Relaxed structures from a DFT study of GeCl4 adsorbed on Si(100)-(2×1), with one OH and one H on each dimer, and every OH on the same side of the row

They can include metastable forms and reference structures, such as a clean host or a free molecule. Learned potentials proposed many of the starting structures, and made any amorphous part.

A slab (Cl4GeH24O4Si56), relaxed in r2SCAN+rVV10 with the first 32 atoms held:
89
Lattice="10.8715 0 0 0 10.8715 0 0 0 32" pbc="T T F"
H 0.806 0.806 5.006
H 6.239 0.804 5
H 1.912 1.912 5.006
H 7.35 1.914 5
H 3.524 3.524 5.006
H 8.957 3.522 5
H 4.63 4.63 5.006
H 10.068 4.632 5
H 0.804 6.239 5
H 6.242 6.242 5.006
H 7.348 7.348 5.006
H 1.914 7.35 5
H 3.522 8.957 5
H 8.959 8.959 5.006
H 4.632 10.068 5
H 10.066 10.066 5.006
Si 0 0 5.928
Si 5.436 0 5.928
Si 2.718 2.718 5.928
Si 8.154 2.718 5.928
Si 0 5.436 5.928
Si 5.436 5.436 5.928
Si 2.718 8.154 5.928
Si 8.154 8.154 5.928
Si 4.077 1.359 7.287
Si 9.513 1.359 7.287
Si 1.359 4.077 7.287
Si 6.795 4.077 7.287
Si 4.077 6.795 7.287
Si 9.513 6.795 7.287
Si 1.359 9.513 7.287
Si 6.795 9.513 7.287
Si 8.134 0.012 8.644
Si 5.451 2.703 8.645
Si 10.849 2.743 8.64
Si 8.17 5.425 8.647
Si 2.704 5.454 8.646
Si 0.013 8.131 8.643
Si 5.413 8.178 8.647
Si 2.748 10.848 8.638
Si 1.369 1.361 9.905
Si 4.087 4.088 9.947
Si 6.792 6.807 9.94
Si 9.495 9.491 9.939
Si 6.788 1.352 10.059
Si 9.512 4.087 10.069
Si 1.359 6.795 10.064
Si 4.079 9.514 10.084
Si 2.721 2.709 11.244
Si 0.027 10.846 11.204
Si 5.457 5.446 11.278
Si 8.133 8.148 11.301
Si 8.154 2.706 11.435
Si 5.439 0.009 11.48
Si 0.009 5.44 11.466
Si 2.707 8.15 11.465
Si 9.598 1.273 12.64
Si 4.007 1.428 12.733
Si 1.418 3.997 12.721
Si 6.748 4.107 12.724
Si 4.114 6.728 12.729
Si 9.472 6.857 12.745
Si 1.288 9.578 12.723
Si 6.854 9.484 12.778
Si 2.208 0.503 13.933
Si 0.472 2.191 13.914
Si 4.933 3.221 13.939
Si 3.201 4.914 13.946
Si 8.685 10.422 13.948
Si 7.895 5.683 14.044
Si 10.369 8.674 13.955
Si 5.692 7.871 14.051
O 6.772 6.755 14.619
H 8.53 5.049 15.233
H 5.032 8.476 15.24
H 2.558 0.138 15.34
H 5.289 2.874 15.347
O 10.723 2.508 15.431
H 10.754 8.322 15.355
O 8.319 0.136 15.46
O 2.642 5.244 15.481
H 8.892 0.852 15.764
H 0.381 3.072 16.003
H 3.248 5.685 16.083
Cl 5.385 0.234 16.929
Cl 7.615 8.435 17.281
Ge 6.88 10.223 18.14
Cl 8.434 0.731 18.567
Cl 5.979 9.71 19.995

A slab (Cl4GeH24O4Si56), relaxed in r2SCAN+rVV10 with the first 32 atoms held:
89
Lattice="10.8715 0 0 0 10.8715 0 0 0 32" pbc="T T F"
H 0.806 0.806 5.006
H 6.239 0.804 5
H 1.912 1.912 5.006
H 7.35 1.914 5
H 3.524 3.524 5.006
H 8.957 3.522 5
H 4.63 4.63 5.006
H 10.068 4.632 5
H 0.804 6.239 5
H 6.242 6.242 5.006
H 7.348 7.348 5.006
H 1.914 7.35 5
H 3.522 8.957 5
H 8.959 8.959 5.006
H 4.632 10.068 5
H 10.066 10.066 5.006
Si 0 0 5.928
Si 5.436 0 5.928
Si 2.718 2.718 5.928
Si 8.154 2.718 5.928
Si 0 5.436 5.928
Si 5.436 5.436 5.928
Si 2.718 8.154 5.928
Si 8.154 8.154 5.928
Si 4.077 1.359 7.287
Si 9.513 1.359 7.287
Si 1.359 4.077 7.287
Si 6.795 4.077 7.287
Si 4.077 6.795 7.287
Si 9.513 6.795 7.287
Si 1.359 9.513 7.287
Si 6.795 9.513 7.287
Si 8.133 0.025 8.644
Si 5.46 2.706 8.644
Si 10.848 2.739 8.643
Si 8.167 5.41 8.644
Si 2.697 5.461 8.646
Si 0.031 8.136 8.642
Si 5.412 8.175 8.645
Si 2.735 10.842 8.643
Si 1.35 1.347 9.919
Si 4.086 4.092 9.929
Si 6.779 6.783 9.926
Si 9.526 9.521 9.916
Si 6.799 1.369 10.076
Si 9.507 4.074 10.077
Si 1.368 6.804 10.083
Si 4.069 9.503 10.081
Si 2.743 2.688 11.207
Si 8.188 8.123 11.201
Si 10.868 0.002 11.269
Si 5.42 5.451 11.291
Si 5.437 0 11.45
Si 8.156 2.719 11.491
Si 0.003 5.436 11.456
Si 2.726 8.147 11.51
Si 1.434 3.981 12.645
Si 6.882 9.421 12.63
Si 4.017 1.415 12.718
Si 6.73 4.151 12.743
Si 9.453 6.854 12.723
Si 1.294 9.585 12.746
Si 9.572 1.294 12.771
Si 4.13 6.731 12.827
Si 2.218 0.518 13.942
Si 0.517 2.243 13.944
Si 4.939 3.206 13.936
Si 3.175 4.859 13.947
Si 5.982 7.695 13.947
Si 10.364 8.653 13.939
Si 8.617 10.33 13.922
Si 7.659 5.946 13.95
H 2.594 0.181 15.347
H 5.285 2.834 15.344
H 10.7 8.287 15.349
H 8.04 5.59 15.35
O 7.959 10.594 15.438
O 0.102 2.741 15.472
O 2.506 5.023 15.468
O 5.671 8.299 15.47
H 6.25 9.032 15.723
H 0.672 3.436 15.825
H 8.495 0.209 16.072
H 3.119 5.274 16.17
Cl 2.689 8.267 16.657
Cl 5.088 5.853 17.431
Ge 4.161 7.675 18.05
Cl 5.584 9.184 18.466
Cl 3.17 7.238 19.877

A slab (Cl4GeH24O4Si56), relaxed in r2SCAN+rVV10 with the first 32 atoms held:
89
Lattice="10.8715 0 0 0 10.8715 0 0 0 32" pbc="T T F"
H 0.806 0.806 5.006
H 6.239 0.804 5
H 1.912 1.912 5.006
H 7.35 1.914 5
H 3.524 3.524 5.006
H 8.957 3.522 5
H 4.63 4.63 5.006
H 10.068 4.632 5
H 0.804 6.239 5
H 6.242 6.242 5.006
H 7.348 7.348 5.006
H 1.914 7.35 5
H 3.522 8.957 5
H 8.959 8.959 5.006
H 4.632 10.068 5
H 10.066 10.066 5.006
Si 0 0 5.928
Si 5.436 0 5.928
Si 2.718 2.718 5.928
Si 8.154 2.718 5.928
Si 0 5.436 5.928
Si 5.436 5.436 5.928
Si 2.718 8.154 5.928
Si 8.154 8.154 5.928
Si 4.077 1.359 7.287
Si 9.513 1.359 7.287
Si 1.359 4.077 7.287
Si 6.795 4.077 7.287
Si 4.077 6.795 7.287
Si 9.513 6.795 7.287
Si 1.359 9.513 7.287
Si 6.795 9.513 7.287
Si 8.133 0.009 8.647
Si 10.847 2.746 8.645
Si 2.724 5.444 8.642
Si 8.179 5.417 8.648
Si 10.868 8.134 8.628
Si 5.415 8.179 8.648
Si 2.745 10.857 8.642
Si 5.446 2.704 8.651
Si 1.369 1.373 9.915
Si 6.802 6.803 9.931
Si 9.486 9.481 9.948
Si 4.101 4.09 9.979
Si 1.351 6.789 10.005
Si 6.781 1.347 10.059
Si 9.512 4.083 10.088
Si 4.084 9.524 10.079
Si 0.012 10.852 11.195
Si 2.714 2.723 11.275
Si 5.491 5.468 11.305
Si 8.127 8.121 11.32
Si 8.13 2.7 11.448
Si 0.056 5.443 11.443
Si 2.659 8.161 11.391
Si 5.451 0.001 11.498
Si 9.573 1.256 12.638
Si 4.025 6.72 12.636
Si 4.013 1.433 12.743
Si 9.552 6.885 12.72
Si 1.298 9.597 12.693
Si 1.398 3.992 12.775
Si 6.741 4.111 12.783
Si 6.871 9.45 12.807
Si 2.201 0.51 13.924
Si 0.446 2.149 13.929
Si 4.917 3.226 13.979
H 9.517 4.134 14.005
Si 3.197 4.936 13.964
Si 8.479 5.209 13.955
Si 5.255 8.166 13.967
Si 10.423 8.689 13.963
Si 8.694 10.402 13.988
O 4.203 9.207 14.689
H 0.004 8.306 15.328
H 2.474 0.199 15.355
H 5.263 2.862 15.384
H 4.543 9.811 15.356
O 8.277 0.075 15.49
O 10.733 2.285 15.474
O 2.76 5.365 15.497
Cl 5.862 6.883 15.52
H 8.868 0.745 15.859
H 10.866 3.113 15.963
H 3.43 5.822 16.015
Ge 8.695 5.65 16.314
Cl 10.764 5.131 16.799
Cl 8.614 7.635 17.141
Cl 7.465 4.385 17.552

A slab (Cl4GeH24O4Si56), relaxed in r2SCAN+rVV10 with the first 32 atoms held:
89
Lattice="10.8715 0 0 0 10.8715 0 0 0 32" pbc="T T F"
H 0.806 0.806 5.006
H 6.239 0.804 5
H 1.912 1.912 5.006
H 7.35 1.914 5
H 3.524 3.524 5.006
H 8.957 3.522 5
H 4.63 4.63 5.006
H 10.068 4.632 5
H 0.804 6.239 5
H 6.242 6.242 5.006
H 7.348 7.348 5.006
H 1.914 7.35 5
H 3.522 8.957 5
H 8.959 8.959 5.006
H 4.632 10.068 5
H 10.066 10.066 5.006
Si 0 0 5.928
Si 5.436 0 5.928
Si 2.718 2.718 5.928
Si 8.154 2.718 5.928
Si 0 5.436 5.928
Si 5.436 5.436 5.928
Si 2.718 8.154 5.928
Si 8.154 8.154 5.928
Si 4.077 1.359 7.287
Si 9.513 1.359 7.287
Si 1.359 4.077 7.287
Si 6.795 4.077 7.287
Si 4.077 6.795 7.287
Si 9.513 6.795 7.287
Si 1.359 9.513 7.287
Si 6.795 9.513 7.287
Si 8.135 0.014 8.645
Si 5.455 2.704 8.642
Si 10.848 2.742 8.641
Si 8.17 5.42 8.647
Si 2.705 5.455 8.645
Si 0.015 8.135 8.643
Si 5.414 8.176 8.647
Si 2.743 10.847 8.64
Si 1.36 1.356 9.911
Si 4.091 4.088 9.941
Si 6.789 6.799 9.937
Si 9.5 9.497 9.941
Si 6.795 1.361 10.061
Si 9.511 4.081 10.074
Si 1.361 6.798 10.061
Si 4.078 9.513 10.082
Si 2.728 2.705 11.229
Si 0.014 10.857 11.229
Si 5.451 5.445 11.284
Si 8.142 8.137 11.284
Si 5.441 0.014 11.464
Si 8.157 2.707 11.458
Si 0.014 5.438 11.456
Si 2.708 8.15 11.468
Si 9.592 1.279 12.695
Si 4.009 1.427 12.723
Si 1.429 3.994 12.697
Si 6.744 4.117 12.737
Si 4.109 6.724 12.74
Si 9.479 6.851 12.736
Si 6.862 9.483 12.737
Si 1.292 9.579 12.727
Si 2.217 0.504 13.934
Si 0.495 2.21 13.927
Si 4.931 3.214 13.943
Si 10.373 8.665 13.949
Si 3.193 4.903 13.954
Si 7.894 5.703 14.047
Si 5.699 7.894 14.019
Si 8.669 10.39 13.96
O 6.799 6.809 14.611
H 8.52 5.073 15.243
H 5.04 8.531 15.191
H 2.582 0.139 15.337
H 5.284 2.834 15.346
H 10.747 8.306 15.351
O 10.828 2.598 15.455
O 2.594 5.203 15.479
O 8.227 10.851 15.495
H 8.769 0.673 15.885
H 0.485 3.244 15.935
H 3.218 5.543 16.13
Cl 5.543 5.373 17.336
Cl 6.957 8.552 17.602
Cl 3.512 8.091 17.789
Ge 5.415 7.284 18.269
Cl 5.558 7.024 20.363

A slab (Cl4GeH24O4Si56), relaxed in r2SCAN+rVV10 with the first 32 atoms held:
89
Lattice="10.8715 0 0 0 10.8715 0 0 0 32" pbc="T T F"
H 0.806 0.806 5.006
H 6.239 0.804 5
H 1.912 1.912 5.006
H 7.35 1.914 5
H 3.524 3.524 5.006
H 8.957 3.522 5
H 4.63 4.63 5.006
H 10.068 4.632 5
H 0.804 6.239 5
H 6.242 6.242 5.006
H 7.348 7.348 5.006
H 1.914 7.35 5
H 3.522 8.957 5
H 8.959 8.959 5.006
H 4.632 10.068 5
H 10.066 10.066 5.006
Si 0 0 5.928
Si 5.436 0 5.928
Si 2.718 2.718 5.928
Si 8.154 2.718 5.928
Si 0 5.436 5.928
Si 5.436 5.436 5.928
Si 2.718 8.154 5.928
Si 8.154 8.154 5.928
Si 4.077 1.359 7.287
Si 9.513 1.359 7.287
Si 1.359 4.077 7.287
Si 6.795 4.077 7.287
Si 4.077 6.795 7.287
Si 9.513 6.795 7.287
Si 1.359 9.513 7.287
Si 6.795 9.513 7.287
Si 8.135 0.014 8.645
Si 5.455 2.704 8.642
Si 10.848 2.742 8.641
Si 8.169 5.42 8.647
Si 2.705 5.455 8.645
Si 0.014 8.135 8.643
Si 5.413 8.176 8.647
Si 2.743 10.847 8.64
Si 1.359 1.355 9.91
Si 4.092 4.088 9.94
Si 6.789 6.799 9.937
Si 9.5 9.497 9.942
Si 6.795 1.361 10.061
Si 9.51 4.081 10.073
Si 1.361 6.798 10.06
Si 4.077 9.512 10.082
Si 2.729 2.704 11.226
Si 0.012 10.858 11.231
Si 5.45 5.445 11.284
Si 8.142 8.137 11.284
Si 5.44 0.014 11.463
Si 8.156 2.707 11.459
Si 0.013 5.438 11.454
Si 2.707 8.15 11.468
Si 9.59 1.28 12.699
Si 4.008 1.427 12.722
Si 1.429 3.993 12.691
Si 6.743 4.116 12.738
Si 4.107 6.724 12.741
Si 9.478 6.851 12.735
Si 6.86 9.483 12.736
Si 1.291 9.58 12.728
Si 2.215 0.505 13.934
Si 0.496 2.214 13.926
Si 4.929 3.214 13.942
Si 10.373 8.665 13.949
Si 3.188 4.902 13.952
Si 7.894 5.702 14.046
Si 5.697 7.894 14.019
Si 8.666 10.388 13.961
O 6.798 6.809 14.607
H 8.519 5.074 15.243
H 5.04 8.53 15.194
H 2.582 0.142 15.337
H 5.281 2.83 15.345
H 10.747 8.305 15.351
O 10.84 2.615 15.454
O 2.579 5.198 15.473
O 8.219 10.842 15.496
H 8.756 0.662 15.896
H 0.5 3.271 15.918
H 3.199 5.533 16.131
Cl 5.52 5.35 17.307
Cl 6.947 8.522 17.609
Cl 3.502 8.067 17.805
Ge 5.404 7.249 18.265
Cl 5.551 6.96 20.356

A slab (Cl4GeH24O4Si56), relaxed in r2SCAN+rVV10 with the first 32 atoms held:
89
Lattice="10.8715 0 0 0 10.8715 0 0 0 32" pbc="T T F"
H 0.806 0.806 5.006
H 6.239 0.804 5
H 1.912 1.912 5.006
H 7.35 1.914 5
H 3.524 3.524 5.006
H 8.957 3.522 5
H 4.63 4.63 5.006
H 10.068 4.632 5
H 0.804 6.239 5
H 6.242 6.242 5.006
H 7.348 7.348 5.006
H 1.914 7.35 5
H 3.522 8.957 5
H 8.959 8.959 5.006
H 4.632 10.068 5
H 10.066 10.066 5.006
Si 0 0 5.928
Si 5.436 0 5.928
Si 2.718 2.718 5.928
Si 8.154 2.718 5.928
Si 0 5.436 5.928
Si 5.436 5.436 5.928
Si 2.718 8.154 5.928
Si 8.154 8.154 5.928
Si 4.077 1.359 7.287
Si 9.513 1.359 7.287
Si 1.359 4.077 7.287
Si 6.795 4.077 7.287
Si 4.077 6.795 7.287
Si 9.513 6.795 7.287
Si 1.359 9.513 7.287
Si 6.795 9.513 7.287
Si 8.135 0.014 8.645
Si 5.455 2.704 8.642
Si 10.848 2.742 8.641
Si 8.169 5.42 8.647
Si 2.705 5.455 8.645
Si 0.014 8.135 8.643
Si 5.413 8.177 8.647
Si 2.743 10.847 8.64
Si 1.36 1.355 9.91
Si 4.091 4.088 9.94
Si 6.789 6.799 9.937
Si 9.499 9.497 9.942
Si 6.794 1.361 10.061
Si 9.509 4.081 10.073
Si 1.361 6.798 10.06
Si 4.077 9.513 10.082
Si 2.729 2.703 11.227
Si 0.013 10.858 11.23
Si 5.45 5.445 11.283
Si 8.141 8.137 11.285
Si 5.44 0.015 11.465
Si 8.155 2.707 11.459
Si 0.012 5.438 11.454
Si 2.707 8.15 11.468
Si 9.59 1.28 12.697
Si 4.009 1.427 12.724
Si 1.428 3.993 12.691
Si 6.742 4.117 12.738
Si 4.107 6.723 12.739
Si 9.478 6.851 12.736
Si 6.86 9.483 12.738
Si 1.291 9.58 12.728
Si 2.215 0.505 13.934
Si 0.495 2.213 13.926
Si 4.928 3.216 13.944
Si 10.373 8.665 13.949
Si 3.187 4.903 13.951
Si 7.893 5.703 14.048
Si 5.696 7.893 14.018
Si 8.667 10.389 13.961
O 6.798 6.81 14.61
H 8.517 5.074 15.245
H 5.033 8.529 15.189
H 2.58 0.141 15.338
H 5.28 2.839 15.348
H 10.747 8.306 15.351
O 10.835 2.611 15.453
O 2.578 5.199 15.473
O 8.224 10.849 15.496
H 8.761 0.672 15.89
H 0.494 3.265 15.921
H 3.201 5.527 16.131
Cl 5.441 5.483 17.345
Cl 6.85 8.659 17.618
Cl 3.399 8.204 17.739
Ge 5.29 7.401 18.262
Cl 5.385 7.151 20.36

A slab (Cl4GeH24O4Si56), relaxed in r2SCAN+rVV10 with the first 32 atoms held:
89
Lattice="10.8715 0 0 0 10.8715 0 0 0 32" pbc="T T F"
H 0.806 0.806 5.006
H 6.239 0.804 5
H 1.912 1.912 5.006
H 7.35 1.914 5
H 3.524 3.524 5.006
H 8.957 3.522 5
H 4.63 4.63 5.006
H 10.068 4.632 5
H 0.804 6.239 5
H 6.242 6.242 5.006
H 7.348 7.348 5.006
H 1.914 7.35 5
H 3.522 8.957 5
H 8.959 8.959 5.006
H 4.632 10.068 5
H 10.066 10.066 5.006
Si 0 0 5.928
Si 5.436 0 5.928
Si 2.718 2.718 5.928
Si 8.154 2.718 5.928
Si 0 5.436 5.928
Si 5.436 5.436 5.928
Si 2.718 8.154 5.928
Si 8.154 8.154 5.928
Si 4.077 1.359 7.287
Si 9.513 1.359 7.287
Si 1.359 4.077 7.287
Si 6.795 4.077 7.287
Si 4.077 6.795 7.287
Si 9.513 6.795 7.287
Si 1.359 9.513 7.287
Si 6.795 9.513 7.287
Si 8.136 0.013 8.646
Si 5.457 2.704 8.642
Si 10.848 2.741 8.641
Si 8.168 5.42 8.647
Si 2.705 5.456 8.645
Si 0.015 8.136 8.643
Si 5.413 8.176 8.647
Si 2.742 10.845 8.64
Si 1.359 1.352 9.91
Si 4.093 4.09 9.939
Si 6.787 6.798 9.937
Si 9.502 9.499 9.944
Si 6.795 1.36 10.062
Si 9.509 4.081 10.072
Si 1.362 6.801 10.061
Si 4.076 9.511 10.083
Si 2.733 2.701 11.219
Si 0.012 10.86 11.238
Si 5.447 5.449 11.289
Si 8.143 8.134 11.281
Si 5.44 0.011 11.463
Si 8.156 2.707 11.458
Si 0.012 5.44 11.45
Si 2.707 8.151 11.474
Si 9.588 1.283 12.705
Si 4.012 1.428 12.719
Si 1.429 3.99 12.675
Si 6.744 4.117 12.735
Si 9.479 6.851 12.736
Si 6.86 9.475 12.734
Si 1.293 9.582 12.736
Si 4.104 6.724 12.753
Si 2.217 0.515 13.932
Si 0.498 2.222 13.924
Si 4.931 3.215 13.94
Si 3.182 4.891 13.946
Si 10.368 8.669 13.95
Si 7.898 5.698 14.047
Si 5.705 7.886 14.027
Si 8.656 10.39 13.961
O 6.801 6.799 14.62
H 8.528 5.063 15.238
H 5.058 8.539 15.198
H 2.588 0.171 15.338
H 5.278 2.845 15.348
H 10.73 8.305 15.354
O 10.864 2.64 15.454
O 2.558 5.153 15.468
O 8.187 10.84 15.489
H 8.747 0.622 15.92
H 0.533 3.303 15.897
H 3.159 5.525 16.124
Cl 2.49 8.405 17.004
Cl 5.08 6.206 17.502
Cl 5.645 9.606 17.892
Ge 4.237 8.058 18.144
Cl 3.723 7.885 20.189

A slab (Cl4GeH24O4Si56), relaxed in r2SCAN+rVV10 with the first 32 atoms held:
89
Lattice="10.8715 0 0 0 10.8715 0 0 0 32" pbc="T T F"
H 0.806 0.806 5.006
H 6.239 0.804 5
H 1.912 1.912 5.006
H 7.35 1.914 5
H 3.524 3.524 5.006
H 8.957 3.522 5
H 4.63 4.63 5.006
H 10.068 4.632 5
H 0.804 6.239 5
H 6.242 6.242 5.006
H 7.348 7.348 5.006
H 1.914 7.35 5
H 3.522 8.957 5
H 8.959 8.959 5.006
H 4.632 10.068 5
H 10.066 10.066 5.006
Si 0 0 5.928
Si 5.436 0 5.928
Si 2.718 2.718 5.928
Si 8.154 2.718 5.928
Si 0 5.436 5.928
Si 5.436 5.436 5.928
Si 2.718 8.154 5.928
Si 8.154 8.154 5.928
Si 4.077 1.359 7.287
Si 9.513 1.359 7.287
Si 1.359 4.077 7.287
Si 6.795 4.077 7.287
Si 4.077 6.795 7.287
Si 9.513 6.795 7.287
Si 1.359 9.513 7.287
Si 6.795 9.513 7.287
Si 5.461 2.71 8.641
Si 10.851 2.726 8.644
Si 2.702 5.46 8.646
Si 0.015 8.139 8.65
Si 5.444 8.162 8.643
Si 2.715 10.851 8.625
Si 8.136 0.014 8.651
Si 8.162 5.426 8.651
Si 1.332 1.325 9.942
Si 4.101 4.101 9.933
Si 6.82 6.811 9.988
Si 4.07 9.509 10.002
Si 9.504 9.503 9.96
Si 6.803 1.37 10.061
Si 9.498 4.068 10.05
Si 1.357 6.802 10.069
Si 2.733 2.696 11.186
Si 5.446 5.461 11.307
Si 10.84 10.841 11.317
Si 5.376 0.022 11.378
Si 10.86 5.417 11.428
Si 2.758 8.164 11.424
Si 8.187 8.169 11.355
Si 8.169 2.712 11.475
Si 1.424 3.971 12.621
Si 4.014 1.446 12.689
Si 6.741 4.122 12.741
Si 6.732 9.48 12.651
Si 1.396 9.609 12.713
Si 9.588 1.308 12.795
Si 4.085 6.728 12.771
Si 9.492 6.804 12.796
Si 4.915 3.226 13.923
Si 3.158 4.862 13.918
Si 7.985 0.041 13.978
Si 2.265 0.539 13.955
Si 0.539 2.255 13.976
H 1.408 6.861 13.986
Si 0.355 7.923 13.953
Si 7.869 5.688 14.095
Si 5.67 7.905 14.053
O 6.778 6.813 14.609
O 6.944 1.09 14.703
H 5.082 8.583 15.234
H 2.714 0.152 15.321
H 8.466 5.05 15.297
H 5.175 2.918 15.357
H 7.264 1.605 15.451
O 0.129 2.805 15.478
O 2.548 4.971 15.457
Cl 8.651 9.653 15.498
H 0.724 3.476 15.839
H 2.694 5.778 15.976
Ge 0.579 8.327 16.319
Cl 2.653 7.784 16.82
Cl 0.515 10.282 17.207
Cl 10.222 7.028 17.517

A slab (Cl4GeH24O4Si56), relaxed in r2SCAN+rVV10 with the first 32 atoms held:
89
Lattice="10.8715 0 0 0 10.8715 0 0 0 32" pbc="T T F"
H 0.806 0.806 5.006
H 6.239 0.804 5
H 1.912 1.912 5.006
H 7.35 1.914 5
H 3.524 3.524 5.006
H 8.957 3.522 5
H 4.63 4.63 5.006
H 10.068 4.632 5
H 0.804 6.239 5
H 6.242 6.242 5.006
H 7.348 7.348 5.006
H 1.914 7.35 5
H 3.522 8.957 5
H 8.959 8.959 5.006
H 4.632 10.068 5
H 10.066 10.066 5.006
Si 0 0 5.928
Si 5.436 0 5.928
Si 2.718 2.718 5.928
Si 8.154 2.718 5.928
Si 0 5.436 5.928
Si 5.436 5.436 5.928
Si 2.718 8.154 5.928
Si 8.154 8.154 5.928
Si 4.077 1.359 7.287
Si 9.513 1.359 7.287
Si 1.359 4.077 7.287
Si 6.795 4.077 7.287
Si 4.077 6.795 7.287
Si 9.513 6.795 7.287
Si 1.359 9.513 7.287
Si 6.795 9.513 7.287
Si 8.132 0.017 8.648
Si 0.004 2.73 8.641
Si 5.458 2.704 8.648
Si 8.157 5.42 8.637
Si 2.704 5.456 8.65
Si 0.01 8.143 8.642
Si 5.42 8.156 8.646
Si 2.732 10.861 8.637
Si 9.498 9.506 9.947
Si 1.385 1.369 9.961
Si 4.096 4.091 9.95
Si 9.516 4.08 10.02
Si 6.774 6.764 9.963
Si 4.067 9.51 10.035
Si 6.794 1.363 10.072
Si 1.355 6.805 10.056
Si 10.87 0.005 11.255
Si 2.768 2.74 11.295
Si 5.417 5.424 11.347
Si 8.132 8.125 11.266
Si 8.203 2.72 11.425
Si 10.842 5.446 11.412
Si 2.696 8.188 11.438
Si 5.413 10.854 11.431
Si 9.573 1.29 12.739
Si 1.345 4.002 12.661
Si 6.828 4.128 12.73
Si 4.093 6.803 12.733
Si 9.475 6.865 12.727
Si 6.842 9.462 12.697
Si 1.283 9.592 12.732
Si 4.011 1.37 12.76
Si 5.742 2.439 13.934
Si 10.351 8.687 13.93
Si 8.632 10.356 13.939
Si 2.196 0.497 13.974
H 6.79 1.367 13.956
Si 0.488 2.22 13.959
Si 2.764 5.306 13.956
Si 7.92 5.729 14.073
Si 5.698 7.918 14.057
O 6.779 6.796 14.607
O 3.663 4.222 14.815
H 5.074 8.562 15.242
H 8.551 5.112 15.267
H 2.548 0.118 15.372
Cl 1.675 6.357 15.384
H 10.635 8.398 15.36
O 0.006 2.644 15.484
O 8.174 10.578 15.502
H 4.076 4.583 15.622
H 8.352 0.543 15.953
H 0.598 3.197 16.002
Ge 5.894 2.661 16.323
Cl 7.975 2.504 16.927
Cl 5.374 4.561 17.279
Cl 4.815 1.161 17.415

A slab (H24O4Si56), relaxed in r2SCAN+rVV10 with the first 32 atoms held:
84
Lattice="10.8715 0 0 0 10.8715 0 0 0 28" pbc="T T F"
H 0.806 0.806 5.006
H 6.239 0.804 5
H 1.912 1.912 5.006
H 7.35 1.914 5
H 3.524 3.524 5.006
H 8.957 3.522 5
H 4.63 4.63 5.006
H 10.068 4.632 5
H 0.804 6.239 5
H 6.242 6.242 5.006
H 7.348 7.348 5.006
H 1.914 7.35 5
H 3.522 8.957 5
H 8.959 8.959 5.006
H 4.632 10.068 5
H 10.066 10.066 5.006
Si 0 0 5.928
Si 5.436 0 5.928
Si 2.718 2.718 5.928
Si 8.154 2.718 5.928
Si 0 5.436 5.928
Si 5.436 5.436 5.928
Si 2.718 8.154 5.928
Si 8.154 8.154 5.928
Si 4.077 1.359 7.287
Si 9.513 1.359 7.287
Si 1.359 4.077 7.287
Si 6.795 4.077 7.287
Si 4.077 6.795 7.287
Si 9.513 6.795 7.287
Si 1.359 9.513 7.287
Si 6.795 9.513 7.287
Si 8.135 0.013 8.645
Si 5.455 2.704 8.644
Si 10.849 2.742 8.64
Si 8.17 5.42 8.646
Si 2.704 5.455 8.645
Si 0.014 8.135 8.644
Si 5.413 8.177 8.646
Si 2.743 10.847 8.64
Si 1.361 1.357 9.91
Si 4.091 4.09 9.942
Si 6.79 6.8 9.934
Si 9.498 9.497 9.942
Si 6.794 1.357 10.062
Si 9.511 4.081 10.072
Si 1.361 6.797 10.063
Si 4.078 9.513 10.081
Si 2.728 2.705 11.23
Si 0.013 10.858 11.227
Si 5.454 5.449 11.283
Si 8.139 8.136 11.285
Si 5.44 0.008 11.469
Si 8.157 2.705 11.452
Si 0.011 5.438 11.458
Si 2.709 8.151 11.468
Si 9.591 1.279 12.691
Si 4.009 1.425 12.723
Si 1.427 3.994 12.699
Si 6.746 4.114 12.729
Si 4.116 6.732 12.741
Si 9.475 6.852 12.737
Si 6.858 9.473 12.746
Si 1.29 9.581 12.724
Si 2.214 0.505 13.931
Si 0.491 2.208 13.926
Si 4.933 3.215 13.937
Si 3.199 4.906 13.94
Si 10.371 8.668 13.946
Si 7.897 5.691 14.047
Si 5.705 7.883 14.049
Si 8.664 10.393 13.957
O 6.792 6.778 14.632
H 8.534 5.051 15.23
H 5.061 8.512 15.237
H 2.577 0.141 15.335
H 5.283 2.851 15.344
H 10.749 8.308 15.347
O 10.82 2.59 15.454
O 2.619 5.221 15.473
O 8.206 10.856 15.481
H 8.764 0.645 15.904
H 0.482 3.225 15.943
H 3.216 5.663 16.083
